Relaxed structures from a DFT study of gaseous WCl2(NH2); name: amidodichlorotungsten

They can include metastable forms and fragments. An ion may have rearranged or come apart. Learned potentials proposed many of the starting structures.

The neutral form of WCl2(NH2) (2 Cl, 2 H, 1 N and 1 W atoms, quartet), relaxed in ωB97X-D3(BJ):
6
pbc="F F F"
W -0.011 -0.227 -0.764
Cl 0.632 -2.361 -1.241
Cl -0.681 1.305 -2.314
N 0.014 0.319 1.073
H 0.812 0.734 1.537
H -0.768 0.229 1.709

The cation of WCl2(NH2) (2 Cl, 2 H, 1 N and 1 W atoms, charge +1, triplet), relaxed in ωB97X-D3(BJ):
6
pbc="F F F"
W -0.004 -0.212 -0.705
Cl 1.078 -1.989 -1.401
Cl -1.094 0.892 -2.256
N 0.005 0.325 1.083
H 0.498 -0.161 1.832
H -0.482 1.145 1.446

The anion of WCl2(NH2) (2 Cl, 2 H, 1 N and 1 W atoms, charge -1, triplet), relaxed in ωB97X-D3(BJ):
6
pbc="F F F"
W -0.001 -0.283 -0.765
Cl 0.684 -2.488 -1.02
Cl -0.685 1.225 -2.395
N 0 0.386 1.044
H 0.799 0.837 1.472
H -0.797 0.322 1.664
